Relaxed structures: Pm-3m CsAu(100) on Pnma MoO3(100)

4 cells of CsAu(100) on 5 of MoO3(100), with [010] along [02-1]; the film is strained by +3.6% and −2.1% in the plane and −0.5% along its normal. The learned potential PET-MAD placed the film on the substrate, for up to three pairs of terminations. DFT then relaxed up to 6 Å on each side of the interface, with the rest of the substrate held and the rest of the film rigid, and the same atoms of each slab alone.

The interface (24 Au, 24 Cs, 30 Mo and 90 O atoms), relaxed in r2SCAN+rVV10:
168
Lattice="-7.3737 3.9015 0 -3.6869 -7.8029 0 0 0 60.48" pbc="T T F"
O -10.141 -3.789 6.997
O -6.455 -3.789 6.997
O -2.768 -3.789 6.997
O -6.455 0.112 6.997
O -2.768 0.112 6.997
Mo -10.141 -3.619 8.654
Mo -6.454 -3.619 8.654
Mo -2.768 -3.619 8.654
Mo -6.454 0.282 8.654
Mo -2.768 0.282 8.654
O -6.456 -5.787 8.87
O -2.769 -5.787 8.87
O -6.456 -1.886 8.87
O -2.769 -1.886 8.87
O -6.456 2.015 8.87
O -8.299 -3.917 9.195
O -4.612 -3.917 9.195
O -8.299 -0.015 9.195
O -4.612 -0.015 9.195
O -0.925 -0.015 9.195
O -10.143 -3.9 11.032
O -6.456 -3.9 11.032
O -2.77 -3.9 11.032
O -6.456 0.001 11.032
O -2.77 0.001 11.032
O -4.614 -5.923 11.331
O -8.301 -2.022 11.331
O -4.614 -2.022 11.331
O -8.3 1.88 11.331
O -4.614 1.88 11.331
Mo -8.297 -4.194 11.559
Mo -4.61 -4.194 11.559
Mo -8.297 -0.292 11.559
Mo -4.61 -0.292 11.559
Mo -0.923 -0.292 11.559
O -8.296 -4.035 13.224
O -4.609 -4.035 13.224
O -8.296 -0.134 13.224
O -4.609 -0.134 13.224
O -0.922 -0.134 13.224
O -6.452 -5.986 13.819
O -10.139 -2.085 13.819
O -6.452 -2.085 13.819
O -2.765 -2.085 13.819
O -6.452 1.817 13.819
Mo -6.452 -6.152 15.485
Mo -10.139 -2.25 15.485
Mo -6.452 -2.25 15.485
Mo -2.765 -2.25 15.485
Mo -6.452 1.651 15.485
O -10.139 -3.984 15.707
O -6.452 -3.984 15.707
O -2.765 -3.984 15.707
O -6.452 -0.082 15.707
O -2.765 -0.082 15.707
O -4.609 -5.853 16.015
O -8.296 -1.951 16.015
O -4.609 -1.951 16.015
O -0.922 -1.951 16.015
O -4.609 1.95 16.015
O -6.452 -5.852 17.836
O -2.765 -5.852 17.836
O -6.452 -1.95 17.836
O -2.765 -1.95 17.836
O -6.452 1.951 17.836
O -8.296 -3.819 18.144
O -4.609 -3.819 18.144
O -8.296 0.082 18.144
O -4.609 0.082 18.144
O -0.922 0.082 18.144
Mo -4.609 -5.553 18.366
Mo -8.296 -1.651 18.366
Mo -4.609 -1.651 18.366
Mo -0.922 -1.651 18.366
Mo -4.609 2.25 18.366
O -4.609 -5.718 20.032
O -8.296 -1.817 20.032
O -4.609 -1.817 20.032
O -0.922 -1.817 20.032
O -4.609 2.085 20.032
O -10.139 -3.767 20.627
O -6.452 -3.767 20.627
O -2.765 -3.767 20.627
O -6.452 0.134 20.627
O -2.765 0.134 20.627
Mo -10.14 -3.595 22.29
Mo -6.454 -3.598 22.289
Mo -2.768 -3.596 22.289
Mo -6.451 0.309 22.289
Mo -2.764 0.307 22.288
O -6.456 -5.767 22.51
O -2.761 -5.767 22.507
O -6.456 -1.868 22.51
O -2.77 -1.866 22.508
O -6.453 2.038 22.508
O -8.297 -3.889 22.838
O -4.612 -3.897 22.819
O -8.295 0.026 22.828
O -4.608 0.034 22.827
O -0.922 0.029 22.831
O -10.137 -3.919 24.619
O -6.467 -3.947 24.627
O -2.763 -3.925 24.623
O -6.447 -0.012 24.635
O -2.763 -0.015 24.636
O -4.621 -2.008 24.909
O -8.296 -1.968 24.986
O -8.288 1.924 25.004
O -4.599 -5.886 25.081
O -4.633 1.917 25.126
Mo -8.295 -4.076 25.176
Mo -4.615 -4.057 25.171
Mo -8.295 -0.174 25.157
Mo -4.598 -0.225 25.17
Mo -0.92 -0.17 25.183
O -4.607 -3.855 26.851
O -8.359 -3.848 26.865
O -4.592 -0.211 26.861
O -8.315 -0.061 26.863
O -0.859 -0.108 26.884
Cs -6.24 1.782 28.149
Cs -2.959 -5.804 28.267
Au -7.098 -1.246 29.665
Au -6.306 -6.129 30.275
Au -10.073 -4.167 31.156
Au -8.069 -0.489 31.912
Cs -2.019 -1.248 32.121
Cs -3.807 -5.273 32.532
Cs -7.1 -3.547 32.461
Cs -5.174 0.761 32.456
Au -6.364 -6.207 34.532
Au -10.051 -4.256 34.532
Au -4.52 -2.305 34.532
Au -8.207 -0.355 34.532
Cs -3.599 -5.231 36.626
Cs -7.285 -3.281 36.626
Cs -1.755 -1.33 36.626
Cs -5.442 0.621 36.626
Au -6.364 -6.207 38.72
Au -10.051 -4.256 38.72
Au -4.52 -2.305 38.72
Au -8.207 -0.355 38.72
Cs -3.599 -5.231 40.814
Cs -7.285 -3.281 40.814
Cs -1.755 -1.33 40.814
Cs -5.442 0.621 40.814
Au -6.364 -6.207 42.908
Au -10.051 -4.256 42.908
Au -4.52 -2.305 42.908
Au -8.207 -0.355 42.908
Cs -3.599 -5.231 45.002
Cs -7.285 -3.281 45.002
Cs -1.755 -1.33 45.002
Cs -5.442 0.621 45.002
Au -6.364 -6.207 47.096
Au -10.051 -4.256 47.096
Au -4.52 -2.305 47.096
Au -8.207 -0.355 47.096
Cs -7.283 -3.28 49.052
Cs -1.752 -1.329 49.052
Cs -3.6 -5.231 49.259
Cs -5.444 0.622 49.259
Au -10.049 -4.245 51.127
Au -4.519 -2.295 51.127
Au -6.369 -6.214 51.233
Au -8.212 -0.362 51.233
Cs -7.274 -3.293 53.032
Cs -1.743 -1.342 53.032

The strained slab of Pm-3m CsAu(100) alone (24 Au and 24 Cs atoms), relaxed in r2SCAN+rVV10:
48
Lattice="-7.3737 3.9015 0 -3.6869 -7.8029 0 0 0 38.4" pbc="T T F"
Cs -3.721 -5.087 7.034
Cs -5.564 0.766 7.034
Au -10.18 -4.11 8.735
Au -4.65 -2.159 8.735
Au -6.494 -6.044 8.854
Au -8.337 -0.191 8.854
Cs -7.418 -3.123 10.73
Cs -1.888 -1.172 10.73
Cs -3.728 -5.075 10.964
Cs -5.572 0.778 10.964
Au -6.495 -6.049 12.918
Au -10.182 -4.099 12.918
Au -4.651 -2.148 12.918
Au -8.338 -0.197 12.918
Cs -3.73 -5.074 15.011
Cs -7.416 -3.123 15.011
Cs -1.886 -1.173 15.011
Cs -5.573 0.778 15.011
Au -6.495 -6.049 17.105
Au -10.182 -4.099 17.105
Au -4.651 -2.148 17.105
Au -8.338 -0.197 17.105
Cs -3.73 -5.074 19.199
Cs -7.416 -3.123 19.199
Cs -1.886 -1.173 19.199
Cs -5.573 0.778 19.199
Au -6.495 -6.049 21.293
Au -10.182 -4.099 21.293
Au -4.651 -2.148 21.293
Au -8.338 -0.197 21.293
Cs -3.73 -5.074 23.387
Cs -7.416 -3.123 23.387
Cs -1.886 -1.173 23.387
Cs -5.573 0.778 23.387
Au -6.495 -6.049 25.481
Au -10.182 -4.099 25.481
Au -4.651 -2.148 25.481
Au -8.338 -0.197 25.481
Cs -7.414 -3.123 27.437
Cs -1.883 -1.172 27.437
Cs -3.731 -5.073 27.644
Cs -5.575 0.779 27.644
Au -10.18 -4.088 29.513
Au -4.65 -2.137 29.513
Au -6.5 -6.057 29.618
Au -8.343 -0.205 29.618
Cs -7.405 -3.136 31.417
Cs -1.874 -1.185 31.417
